Relaxed surfaces of La3ScO6 (R-3)

Miller indices refer to the conventional cell with roughly a = 10.2 Å, c = 11.1 Å. A slab's termination, or an adsorbate's site, needn't be the most stable one. Unless it was free, the lattice is the bulk crystal's, which may come from another functional.

A (21-34) slab (30 La, 60 O and 10 Sc atoms), relaxed in r2SCAN+rVV10:
100
Lattice="6.9001 0 0 0.6578 22.1202 0 0 0 25.1961" pbc="T T F"
La 6.954 7.137 7.997
O 4.382 11.195 8.032
La 4.716 3.152 8.099
O 5.871 13.551 8.058
O 6.333 5.004 8.23
La 3.55 13.478 8.216
O 1.585 21.715 8.226
O 2.591 2.485 8.345
O 2.241 7.54 8.278
O 6.953 9.543 8.549
Sc 6.336 11.633 8.485
O 6.737 18.015 8.458
O 4.796 0.993 8.567
La 2.534 9.927 8.565
O 3.839 15.7 8.57
Sc 2.769 0.324 8.681
O 1.54 12.069 8.72
La 6.246 15.804 8.785
La 1.685 19.45 8.765
O 3.9 20.459 8.838
O 4.083 4.508 9.949
O 5.662 7.093 9.937
La 6.531 0.44 9.951
La 5.128 18.968 9.975
Sc 6.127 5.011 10.342
La 3.241 6.741 10.252
O 1.096 15.262 10.318
O 2.832 18.06 10.354
O 2.047 0.792 10.51
O 6.523 2.967 10.496
La 2.085 3.199 10.503
O 6.185 11.641 10.495
Sc 3.174 16.014 10.52
O 7.149 20.226 10.538
O 3.395 9.237 10.566
O 3.505 13.735 10.58
O 1.231 5.543 10.756
La 5.888 9.284 10.805
O 5.242 16.495 10.847
La 1.259 12.984 11.018
O 4.578 20.026 12.103
O 5.402 0.422 12.164
La 4.693 12.499 12.175
O 0.73 8.808 12.325
O 5.8 5.158 12.424
La 6.981 16.17 12.404
La 3.003 0.123 12.539
O 3.069 2.641 12.618
O 3.138 7.308 12.639
Sc 2.792 9.45 12.598
O 2.447 11.592 12.557
O 2.515 16.259 12.578
Sc 6.571 20.51 12.598
La 2.582 18.777 12.657
La 5.504 2.73 12.792
O 6.685 13.742 12.772
O 4.854 10.092 12.871
La 0.891 6.401 13.022
O 7.083 18.478 13.032
O 1.664 20.994 13.093
La 4.325 5.916 14.178
O 0.342 2.405 14.349
La 6.597 9.616 14.391
O 4.354 13.357 14.44
O 2.08 5.165 14.616
O 2.19 9.663 14.63
Sc 2.411 2.886 14.676
O 6.3 7.259 14.701
La 3.5 15.701 14.693
O 5.962 15.933 14.7
O 3.537 18.108 14.686
O 5.993 20.794 14.658
O 2.752 0.84 14.842
O 4.489 3.638 14.878
La 2.344 12.159 14.944
Sc 6.357 13.889 14.855
O 1.502 14.392 15.247
La 5.954 18.46 15.245
La 1.114 22.053 15.221
O 6.823 11.807 15.259
La 6.238 3.096 16.412
O 2.342 20.562 16.358
La 4.558 21.57 16.431
O 4.045 6.831 16.476
Sc 2.816 18.576 16.515
O 1.746 3.2 16.626
La 3.051 8.973 16.631
O 5.532 9.357 16.647
O 0.789 17.907 16.629
O 5.747 0.885 16.738
Sc 6.149 7.267 16.711
O 3.343 11.36 16.918
O 2.993 16.415 16.851
La 2.035 5.422 16.98
O 6.151 13.896 16.966
O 4.657 19.305 16.97
O 6.614 5.349 17.138
La 0.868 15.748 17.097
O 1.203 7.705 17.164
La 5.531 11.763 17.199

A (11-23) slab (24 La, 48 O and 8 Sc atoms), relaxed in r2SCAN+rVV10 with the first 31 atoms held:
80
Lattice="6.9001 0 0 0.3289 15.7172 0 0 0 27.4387" pbc="T T F"
O 6.161 3.773 11.525
La 1.239 5.146 11.892
O 6.061 14.811 11.862
O 3.442 1.3 12.027
O 4.55 12.304 12.108
La 3.662 14.572 12.145
La 5.914 1.473 12.26
Sc 6.571 12.846 12.503
La 6.899 8.502 12.746
La 2.58 11.12 12.861
O 1.692 13.388 12.898
O 2.471 8.674 12.979
La 4.675 4.829 13.115
O 7.082 10.881 13.145
O 6.652 6.202 13.481
O 2.422 3.984 13.581
O 0.74 1.199 13.857
Sc 2.792 1.889 14.013
O 4.844 2.58 14.168
O 3.492 15.512 14.444
O 6.161 13.294 14.544
O 5.732 8.615 14.88
La 1.239 14.667 14.91
O 3.442 10.822 15.046
O 4.222 6.108 15.127
La 3.333 8.376 15.164
La 5.914 10.994 15.279
Sc 6.242 6.65 15.522
La 6.57 2.306 15.765
La 2.251 4.924 15.88
O 1.363 7.192 15.917
O 1.298 13.656 8.015
Sc 3.156 14.174 8.587
O 6.602 9.891 8.724
O 3.714 12.344 8.85
O 4.602 15.52 8.815
O 5.916 5.347 8.913
La 1.445 11.39 8.926
La 3.57 5.189 9.101
O 3.807 7.513 9.119
O 4.424 3.04 9.289
La 6.18 7.655 9.251
La 6.812 14.83 9.508
Sc 6.409 3.441 9.57
La 2.686 1.618 9.85
O 1.613 3.908 9.805
O 0.098 1.459 10.012
La 4.995 10.957 10.119
O 2.335 14.971 10.237
O 6.937 12.407 10.457
O 2.699 10.157 10.596
O 1.04 7.343 10.871
Sc 3.103 8.098 10.955
O 5.163 8.686 11.216
O 3.478 5.902 11.429
O 2.125 2.443 15.984
La 4.684 14.324 16.093
O 6.714 4.67 16.304
O 6.298 0.041 16.447
O 2.442 13.613 16.674
O 0.744 10.814 16.868
Sc 2.79 11.435 17.02
O 4.865 12.161 17.191
O 3.178 9.393 17.404
O 5.744 7.018 17.706
O 3.387 4.354 17.883
La 3.049 1.972 18.016
La 0.918 8.505 18.022
O 5.554 2.372 18.072
La 5.509 4.743 18.251
O 4.403 15.564 18.258
Sc 6.177 0.304 18.43
O 1.236 0.81 18.783
La 6.662 11.866 18.759
O 2.165 11.983 18.942
La 2.43 14.244 18.965
La 4.302 8.419 19.072
O 7.002 14.193 19.135
O 6.204 9.699 19.365
O 2.304 7.607 19.473

A (0001) slab (36 La, 72 O and 12 Sc atoms), relaxed in r2SCAN+rVV10:
120
Lattice="9.9881 0 0 0 17.3 0 0 0 27.0075" pbc="T T F"
Sc 0.012 17.272 7.798
O 8.316 0.204 8.656
O 1.023 1.292 8.705
O 0.626 15.745 8.744
O 3.87 12.955 8.773
O 6.85 14.271 8.795
O 4.182 16.174 8.801
O 1.839 5.48 8.859
O 8.767 4.201 8.997
O 9.299 7.546 9.005
La 5.812 0.402 9.169
La 2.436 3.399 9.213
O 6.116 10.191 9.184
La 1.756 13.502 9.247
La 7.372 12.027 9.333
O 5.715 6.796 9.383
O 3 8.886 9.466
Sc 4.987 14.4 9.679
La 6.666 4.81 9.818
Sc 9.957 5.805 9.79
La 0.785 9.073 9.92
La 7.291 8.339 10.027
La 4.068 10.841 10.03
La 9.034 2.243 10.1
La 3.489 6.727 10.114
La 8.447 15.338 10.082
La 2.451 16.962 10.147
O 3.91 1.472 10.193
O 9.411 13.237 10.175
O 6.636 2.344 10.302
O 4.284 4.293 10.276
O 8.805 10.399 10.337
O 1.64 11.461 10.258
O 6.219 16.118 10.749
O 0.844 3.661 10.788
O 2.975 14.696 10.833
O 5.72 12.765 10.876
O 8.197 6.026 11.047
O 1.139 7.04 11.103
Sc 9.936 11.725 11.504
Sc 4.914 2.74 11.559
O 9.252 1.705 12.413
O 6.842 8.382 12.417
O 4.293 10.411 12.395
O 8.854 15.836 12.375
O 1.858 17.053 12.424
O 3.831 7.126 12.492
O 6.111 4.23 12.633
O 0.64 9.874 12.558
O 8.27 11.912 12.825
O 3.347 3.036 12.912
O 1 12.904 12.901
O 5.591 1.316 12.97
La 6.552 16.43 13.038
La 0.967 3.392 13.071
La 5.842 12.144 13.135
La 7.581 6.207 13.239
La 2.514 14.749 13.152
La 1.569 7.615 13.294
Sc 0 0 13.504
Sc 4.994 8.65 13.504
La 8.419 9.685 13.714
La 2.407 11.093 13.768
La 7.474 2.551 13.856
La 4.146 5.156 13.873
La 9.021 13.908 13.936
La 3.436 0.87 13.969
O 4.397 15.984 14.038
O 8.988 4.396 14.107
O 6.641 14.264 14.095
O 1.719 5.388 14.182
O 9.348 7.426 14.45
O 3.877 13.069 14.375
O 6.157 10.174 14.515
O 8.13 0.247 14.584
O 1.134 1.464 14.633
O 5.695 6.889 14.612
O 3.146 8.918 14.591
O 0.736 15.595 14.595
Sc 5.074 14.56 15.449
Sc 0.052 5.575 15.503
O 8.849 10.26 15.905
O 1.791 11.274 15.96
O 4.268 4.534 16.132
O 7.013 2.604 16.174
O 9.144 13.639 16.219
O 3.769 1.182 16.259
O 8.348 5.839 16.749
O 1.183 6.901 16.67
O 5.704 13.006 16.732
O 3.353 14.956 16.706
O 0.577 4.063 16.833
O 6.078 15.828 16.814
La 7.537 0.338 16.861
La 1.542 1.962 16.925
La 6.499 10.573 16.894
La 0.954 15.057 16.908
La 5.921 6.459 16.977
La 2.697 8.961 16.98
La 9.203 8.227 17.087
Sc 0.031 11.495 17.217
La 3.322 12.49 17.189
Sc 5.001 2.9 17.328
O 6.989 8.414 17.541
O 4.273 10.504 17.624
La 2.616 5.273 17.674
La 8.233 3.798 17.761
O 3.872 7.109 17.824
La 7.552 13.901 17.794
La 4.176 16.898 17.839
O 0.689 9.754 18.002
O 1.221 13.099 18.01
O 8.149 11.82 18.148
O 5.806 1.126 18.207
O 3.139 3.029 18.213
O 6.118 4.345 18.235
O 9.362 1.555 18.264
O 8.965 16.008 18.302
O 1.672 17.096 18.351
Sc 9.976 0.028 19.21
